Relaxed structures from a DFT study of As on P's site at the In core of the 90° Shockley partial in InP (F-43m)

They can include metastable forms and reference structures, such as a clean host or a free molecule. Learned potentials proposed many of the starting structures, and made any amorphous part.

Carriers that the clean core traps (288 In and 288 P atoms, charge +2), relaxed in r2SCAN:
576
Lattice="20.4103 -20.5032 0.021 22.9027 20.5032 -0.0398 0 0 16.707" pbc="T T T"
In 23.617 -16.656 0.016
In 18.698 -13.243 0.01
P 11.414 -10.675 0.024
In 8.962 -6.364 0.017
In 30.702 -6.426 0.019
P 30.782 -3.862 0.004
P 37.694 -3.929 -0.003
P 8.88 -3.794 0.02
In 3.969 -2.983 0.012
In 1.119 0.427 0.008
In 8.298 0.429 0.045
P 36.878 2.933 -0.007
P 17.416 6.438 -0.006
P 24.595 6.423 -0.011
P 31.88 6.357 0.038
In 34.305 7.242 -0.006
In 19.824 7.277 -0.012
In 27.019 7.269 -0.003
P 12.649 9.797 -0.016
P 19.833 9.826 -0.001
P 27.054 9.831 -0.007
In 15.043 10.635 0.027
In 22.233 10.691 -0.012
In 29.475 10.688 0.008
P 22.183 13.248 -0.016
P 29.451 13.256 -0.012
In 17.393 14.028 -0.007
In 24.588 14.102 -0.021
P 24.461 16.659 -0.036
In 19.641 17.493 -0.031
P 3.553 -0.443 0.079
In 31.866 3.778 0.111
P 15.006 13.179 0.084
In 33.186 -3.086 0.285
P 33.935 -0.616 0.9
P 36.007 -0.629 1.742
In 12.662 -6.348 2.041
P 12.728 -3.759 1.961
In 15.234 -3.003 2.043
P 30.051 -0.498 2
P 22.941 -0.433 2.049
In 25.387 0.447 1.983
In 40.853 0.446 2.041
In 11.492 0.649 1.967
In 6.751 3.907 2.049
In 9.048 7.304 2.037
P 22.851 20.055 2.049
P 17.627 -17.51 2.091
In 20.036 -16.651 2.097
P 19.912 -14.097 2.095
P 27.078 -14.056 2.072
In 15.028 -13.276 2.1
In 22.316 -13.243 2.094
P 15.035 -10.694 2.095
P 22.285 -10.686 2.087
P 29.445 -10.665 2.077
In 31.856 -9.89 2.085
In 10.208 -9.782 2.117
In 17.462 -9.837 2.095
In 24.682 -9.821 2.087
P 31.844 -7.355 2.088
P 17.518 -7.266 2.097
P 24.72 -7.267 2.081
P 10.22 -7.192 2.107
In 19.946 -6.417 2.086
In 27.118 -6.419 2.08
P 20.099 -3.852 2.086
P 27.226 -3.862 2.069
P 5.233 -3.813 2.111
In 36.516 -3.141 2.1
In 22.527 -2.975 2.071
In 29.623 -3.038 2.088
In 7.651 -2.917 2.141
P 15.756 -0.455 2.088
In 4.812 0.435 2.132
In 18.225 0.432 2.078
P 4.399 2.976 2.078
P 18.472 2.982 2.069
P 25.702 2.993 2.055
P 11.364 3.143 2.063
In 35.544 3.715 2.079
In 28.16 3.824 2.067
In 13.776 3.934 2.117
In 20.889 3.856 2.068
P 35.506 6.312 2.069
P 20.993 6.409 2.078
P 28.237 6.39 2.079
P 13.825 6.46 2.078
In 30.673 7.233 2.131
In 16.235 7.264 2.093
In 23.4 7.281 2.078
P 16.239 9.804 2.111
P 23.433 9.839 2.079
P 30.699 9.815 2.097
In 18.633 10.661 2.089
In 25.846 10.698 2.079
P 18.584 13.212 2.091
P 25.815 13.26 2.071
In 20.971 14.085 2.074
In 28.23 14.126 2.078
P 20.84 16.64 2.057
In 23.227 17.509 2.051
In 34.225 -6.535 2.219
P 7.295 -0.366 2.244
P 33.032 2.883 2.248
P 34.167 -3.999 2.407
In 32.353 0.415 2.648
P 12.347 -0.494 4.03
In 28.83 0.428 4.031
In 37.089 0.425 3.992
In 11.598 -2.984 4.126
P 26.443 -0.44 4.119
P 39.571 -0.439 4.058
In 21.763 0.438 4.147
P 22.068 2.986 4.15
P 36.85 2.967 4.149
In 39.29 3.834 4.132
In 24.495 3.856 4.143
P 10.243 6.53 4.138
P 24.443 16.649 4.143
In 19.641 17.525 4.133
P 21.23 -17.522 4.183
In 23.625 -16.66 4.189
P 16.275 -14.11 4.182
P 23.505 -14.108 4.182
In 18.695 -13.254 4.181
In 25.893 -13.246 4.18
P 11.418 -10.688 4.196
P 18.676 -10.693 4.177
P 25.852 -10.696 4.174
In 28.244 -9.861 4.17
In 13.833 -9.788 4.177
In 21.089 -9.837 4.175
P 21.141 -7.277 4.169
P 28.247 -7.323 4.171
P 13.86 -7.199 4.161
In 30.66 -6.588 4.183
In 16.307 -6.379 4.175
In 23.546 -6.408 4.167
In 9.018 -6.269 4.202
P 30.641 -4.067 4.161
P 23.687 -3.851 4.158
P 37.706 -3.903 4.202
P 16.42 -3.801 4.174
P 9.04 -3.655 4.211
In 3.942 -2.99 4.189
In 18.896 -2.984 4.163
In 26.092 -2.986 4.154
P 3.561 -0.445 4.173
P 19.306 -0.44 4.194
In 1.147 0.432 4.151
In 14.71 0.465 4.231
P 29.353 2.947 4.178
P 14.932 3.001 4.159
P 7.858 3.109 4.168
In 17.334 3.857 4.171
In 10.211 4.011 4.202
P 31.876 6.347 4.242
P 17.405 6.403 4.178
P 24.606 6.417 4.158
In 34.307 7.226 4.164
In 12.649 7.304 4.172
In 19.807 7.26 4.169
In 27.029 7.277 4.162
P 12.642 9.836 4.17
P 19.827 9.811 4.173
P 27.073 9.845 4.163
In 15.051 10.623 4.208
In 22.224 10.682 4.168
In 29.495 10.721 4.176
P 22.176 13.237 4.162
P 29.499 13.304 4.163
In 17.396 14.047 4.185
In 24.578 14.094 4.157
In 31.849 3.768 4.331
P 15.027 13.158 4.261
In 8.36 0.599 4.403
In 32.927 -3.123 4.485
P 32.253 -0.634 5.124
In 10.822 0.6 5.753
P 30.173 -0.631 5.942
P 36.127 -0.502 6.137
In 40.827 0.43 6.148
P 17.528 -7.258 6.248
P 20.102 -3.852 6.24
In 29.584 -3.124 6.234
In 22.528 -2.979 6.244
P 22.932 -0.437 6.231
In 25.347 0.461 6.228
P 25.68 3.004 6.242
P 11.425 3.051 6.203
In 20.897 3.847 6.243
In 28.124 3.853 6.237
P 13.832 6.435 6.242
In 9.047 7.307 6.245
In 23.404 7.271 6.247
P 25.8 13.241 6.244
In 20.974 14.097 6.247
In 28.213 14.098 6.246
P 20.837 16.654 6.225
In 23.225 17.522 6.229
P 22.863 20.073 6.196
P 17.602 -17.521 6.263
In 20.018 -16.665 6.27
P 19.901 -14.108 6.272
P 27.075 -14.059 6.284
In 22.307 -13.254 6.272
In 15.071 -13.233 6.271
P 15.053 -10.665 6.261
P 22.276 -10.696 6.266
P 29.444 -10.658 6.266
In 31.851 -9.868 6.286
In 10.213 -9.784 6.284
In 17.477 -9.822 6.261
In 24.673 -9.83 6.26
P 24.707 -7.277 6.258
P 31.845 -7.331 6.295
P 10.227 -7.195 6.285
In 19.953 -6.412 6.253
In 27.107 -6.445 6.261
In 12.667 -6.333 6.276
P 27.19 -3.893 6.254
P 5.198 -3.85 6.27
P 12.739 -3.741 6.294
In 36.509 -3.049 6.274
In 7.602 -2.931 6.284
In 15.241 -2.933 6.293
P 7.002 -0.434 6.325
In 4.626 0.427 6.305
In 18.122 0.435 6.299
P 4.37 2.981 6.269
P 18.488 2.976 6.253
In 35.639 3.839 6.279
In 6.732 3.898 6.282
In 13.807 3.893 6.26
P 20.998 6.404 6.252
P 28.227 6.412 6.258
P 35.555 6.399 6.255
In 16.231 7.261 6.273
In 30.66 7.259 6.306
P 16.242 9.804 6.294
P 23.431 9.828 6.253
P 30.696 9.833 6.271
In 18.637 10.656 6.263
In 25.843 10.681 6.252
P 18.595 13.204 6.263
In 34.237 -6.524 6.364
P 15.662 -0.39 6.405
P 33.218 2.938 6.43
P 34.191 -3.983 6.482
In 33.847 0.463 6.82
P 10.545 -0.455 8.082
P 26.638 -0.43 8.241
In 29.129 0.437 8.182
In 37.367 0.402 8.17
P 21.137 -7.267 8.346
P 13.895 -7.243 8.337
In 16.334 -6.411 8.343
In 23.546 -6.4 8.346
P 16.485 -3.853 8.332
P 23.693 -3.838 8.336
In 18.931 -2.996 8.337
In 26.101 -2.957 8.334
In 11.262 -2.927 8.279
P 19.374 -0.461 8.317
P 39.756 -0.453 8.284
In 21.777 0.443 8.312
P 36.879 2.933 8.347
P 7.926 2.985 8.337
P 22.075 2.99 8.333
P 29.387 2.977 8.305
P 15.009 3.106 8.337
In 39.294 3.847 8.327
In 10.276 3.911 8.302
In 17.383 3.913 8.342
In 24.493 3.869 8.332
P 24.597 6.422 8.342
P 10.249 6.453 8.309
In 34.304 7.242 8.347
In 12.647 7.27 8.329
In 19.837 7.291 8.343
P 12.646 9.804 8.337
P 27.05 9.825 8.346
In 22.239 10.698 8.341
P 29.437 13.241 8.342
P 22.183 13.253 8.337
In 17.394 14.031 8.347
In 24.587 14.104 8.333
P 24.455 16.66 8.318
In 19.643 17.495 8.322
P 21.213 -17.525 8.363
In 23.604 -16.657 8.372
P 16.279 -14.097 8.364
P 23.505 -14.099 8.363
In 18.699 -13.245 8.362
In 25.884 -13.197 8.357
P 11.415 -10.677 8.378
P 18.674 -10.682 8.354
P 25.87 -10.65 8.352
In 13.841 -9.816 8.357
In 21.088 -9.829 8.353
In 28.268 -9.803 8.35
P 28.3 -7.253 8.353
In 8.945 -6.383 8.374
In 30.702 -6.425 8.371
P 30.782 -3.86 8.358
P 37.696 -3.927 8.351
P 8.848 -3.825 8.377
In 3.961 -2.983 8.367
P 3.545 -0.443 8.43
In 1.114 0.425 8.362
In 8.16 0.413 8.418
P 31.88 6.356 8.391
P 17.444 6.45 8.353
In 27.02 7.265 8.35
P 19.842 9.838 8.353
In 15.042 10.638 8.382
In 29.47 10.677 8.362
P 15.007 13.182 8.438
In 14.539 0.597 8.531
In 31.865 3.778 8.463
In 33.186 -3.085 8.639
P 33.935 -0.615 9.254
In 12.055 0.605 9.82
P 36.008 -0.628 10.095
P 12.753 -3.728 10.29
In 25.402 0.449 10.33
P 17.626 -17.511 10.447
P 19.911 -14.097 10.45
P 27.078 -14.06 10.428
P 22.283 -10.685 10.441
P 29.444 -10.667 10.43
In 31.853 -9.886 10.438
In 17.463 -9.839 10.445
In 24.68 -9.818 10.442
P 31.844 -7.352 10.442
P 17.521 -7.271 10.441
P 24.718 -7.263 10.435
In 19.947 -6.417 10.436
In 27.116 -6.414 10.436
In 12.67 -6.313 10.389
P 20.103 -3.854 10.432
P 27.223 -3.857 10.423
In 22.529 -2.972 10.422
In 29.622 -3.036 10.442
In 15.277 -2.944 10.395
P 15.925 -0.457 10.417
P 30.046 -0.496 10.353
P 22.963 -0.432 10.385
In 18.293 0.43 10.424
In 40.86 0.446 10.399
P 4.386 2.974 10.433
P 11.426 3.045 10.378
P 18.515 2.983 10.422
P 25.708 2.996 10.409
In 35.544 3.715 10.433
In 28.165 3.826 10.421
In 6.741 3.899 10.395
In 20.91 3.861 10.425
In 13.781 3.962 10.385
P 35.505 6.312 10.423
P 21.007 6.414 10.431
P 28.24 6.393 10.433
P 13.841 6.488 10.43
In 9.051 7.3 10.383
In 16.247 7.278 10.438
In 23.409 7.285 10.432
P 23.436 9.842 10.432
P 30.704 9.817 10.45
In 18.639 10.671 10.442
In 25.847 10.698 10.434
P 18.587 13.22 10.445
P 25.811 13.258 10.426
In 20.974 14.09 10.429
In 28.226 14.12 10.433
P 20.842 16.644 10.412
In 23.229 17.511 10.408
P 22.86 20.059 10.414
In 20.035 -16.651 10.455
In 15.028 -13.277 10.454
In 22.314 -13.242 10.45
P 15.035 -10.696 10.45
In 10.213 -9.775 10.471
P 10.231 -7.186 10.457
P 5.222 -3.822 10.465
In 36.516 -3.14 10.454
In 7.641 -2.929 10.502
In 4.778 0.431 10.503
In 30.675 7.235 10.485
P 16.246 9.817 10.464
In 34.225 -6.534 10.573
P 7.236 -0.389 10.634
P 33.031 2.883 10.602
P 34.167 -3.998 10.761
In 32.351 0.415 11
P 12.337 -0.422 12.211
In 37.089 0.425 12.345
In 11.638 -2.893 12.443
P 39.571 -0.438 12.413
In 28.829 0.43 12.387
P 14.935 2.982 12.45
P 21.232 -17.522 12.542
In 23.627 -16.66 12.547
P 16.275 -14.11 12.536
P 23.505 -14.108 12.538
In 18.695 -13.253 12.536
In 25.894 -13.245 12.53
P 18.676 -10.692 12.531
P 25.851 -10.696 12.528
In 28.244 -9.862 12.522
In 13.831 -9.781 12.528
In 21.088 -9.836 12.529
P 21.139 -7.275 12.523
P 28.246 -7.323 12.524
P 13.86 -7.192 12.508
In 30.659 -6.588 12.537
In 16.313 -6.393 12.523
In 23.543 -6.404 12.521
In 9.03 -6.253 12.547
P 30.64 -4.066 12.515
P 16.439 -3.826 12.516
P 23.685 -3.846 12.512
In 3.944 -2.993 12.545
In 18.909 -2.991 12.515
In 26.091 -2.981 12.509
P 19.412 -0.46 12.522
P 26.441 -0.435 12.477
In 1.154 0.432 12.523
In 14.726 0.423 12.456
In 21.835 0.441 12.503
P 29.354 2.949 12.534
P 22.086 2.992 12.511
P 36.85 2.968 12.503
P 7.874 3.098 12.504
In 17.325 3.849 12.492
In 39.29 3.834 12.487
In 24.508 3.863 12.502
In 10.244 3.972 12.451
P 17.412 6.399 12.522
P 24.614 6.423 12.514
P 10.25 6.503 12.472
In 34.308 7.228 12.518
In 12.646 7.311 12.508
In 19.81 7.261 12.516
In 27.035 7.282 12.517
P 12.64 9.842 12.523
P 19.83 9.812 12.525
P 27.078 9.85 12.517
In 22.226 10.683 12.521
In 29.501 10.727 12.529
P 22.177 13.238 12.516
P 29.509 13.311 12.514
In 17.396 14.048 12.539
In 24.58 14.095 12.512
P 24.444 16.65 12.5
In 19.641 17.526 12.488
P 11.418 -10.686 12.55
P 37.706 -3.901 12.556
P 9.071 -3.642 12.553
P 3.57 -0.446 12.565
P 31.876 6.349 12.597
In 15.051 10.625 12.558
P 15.027 13.16 12.615
In 31.85 3.77 12.685
In 32.926 -3.122 12.839
In 8.346 0.585 12.757
P 32.251 -0.634 13.478
In 10.871 0.652 13.97
P 30.172 -0.63 14.298
P 36.125 -0.503 14.49
In 40.824 0.431 14.505
P 11.415 3.085 14.526
In 13.786 3.904 14.493
P 17.603 -17.52 14.619
In 20.02 -16.664 14.626
P 19.901 -14.107 14.627
P 27.082 -14.062 14.633
In 22.307 -13.252 14.626
In 15.07 -13.231 14.624
P 15.051 -10.662 14.612
P 22.276 -10.694 14.62
P 29.447 -10.667 14.614
In 31.852 -9.869 14.64
In 10.214 -9.779 14.637
In 17.478 -9.825 14.617
In 24.672 -9.829 14.613
P 17.528 -7.262 14.605
P 24.705 -7.275 14.612
P 31.844 -7.332 14.649
P 10.229 -7.187 14.634
In 19.954 -6.415 14.61
In 27.106 -6.445 14.614
In 12.665 -6.32 14.619
P 20.106 -3.854 14.6
P 27.188 -3.893 14.608
P 5.212 -3.846 14.623
P 12.732 -3.724 14.629
In 29.583 -3.124 14.588
In 15.245 -3.008 14.632
In 22.532 -2.978 14.603
In 36.508 -3.049 14.628
In 7.625 -2.947 14.619
P 15.777 -0.466 14.595
P 22.947 -0.437 14.611
In 18.245 0.432 14.584
In 25.359 0.463 14.597
P 4.391 2.981 14.622
P 18.475 2.982 14.595
P 25.685 3.006 14.603
In 35.638 3.84 14.632
In 6.753 3.897 14.615
In 20.895 3.851 14.595
In 28.128 3.857 14.595
P 13.835 6.44 14.583
P 20.996 6.406 14.605
P 28.229 6.416 14.614
P 35.555 6.4 14.609
In 9.056 7.296 14.573
In 16.233 7.265 14.604
In 23.405 7.273 14.601
P 16.242 9.805 14.645
P 23.433 9.83 14.607
P 30.698 9.838 14.625
In 18.638 10.655 14.613
In 25.846 10.684 14.605
P 18.595 13.203 14.617
P 25.806 13.244 14.598
In 20.975 14.096 14.601
In 28.221 14.101 14.596
P 20.838 16.653 14.58
In 23.226 17.521 14.585
P 22.858 20.071 14.557
In 34.236 -6.525 14.718
P 7.061 -0.445 14.724
In 4.668 0.43 14.685
In 30.662 7.263 14.661
P 34.19 -3.983 14.836
P 33.217 2.938 14.784
In 33.845 0.463 15.174
P 10.844 -0.359 16.475
In 29.13 0.436 16.54
In 37.363 0.402 16.523
In 11.302 -2.91 16.649
P 39.75 -0.455 16.636
P 26.64 -0.432 16.609
In 10.261 3.942 16.61
P 21.224 -17.523 16.716
P 16.279 -14.096 16.717
P 23.51 -14.099 16.714
In 25.887 -13.197 16.704
P 18.674 -10.681 16.711
P 25.871 -10.651 16.703
In 13.84 -9.816 16.708
In 21.088 -9.829 16.708
In 28.271 -9.81 16.698
P 21.137 -7.267 16.704
P 28.301 -7.258 16.703
P 13.89 -7.24 16.684
In 16.333 -6.423 16.702
In 23.547 -6.402 16.702
P 16.482 -3.857 16.697
P 23.694 -3.84 16.694
In 18.934 -3.002 16.693
In 26.102 -2.959 16.69
P 19.345 -0.458 16.691
In 21.766 0.442 16.682
In 15.087 0.682 16.681
P 7.935 2.986 16.688
P 22.062 2.989 16.688
P 29.388 2.977 16.661
P 14.907 3.152 16.671
In 39.292 3.848 16.68
In 17.365 3.905 16.685
In 24.487 3.87 16.688
P 10.249 6.471 16.662
In 12.652 7.263 16.674
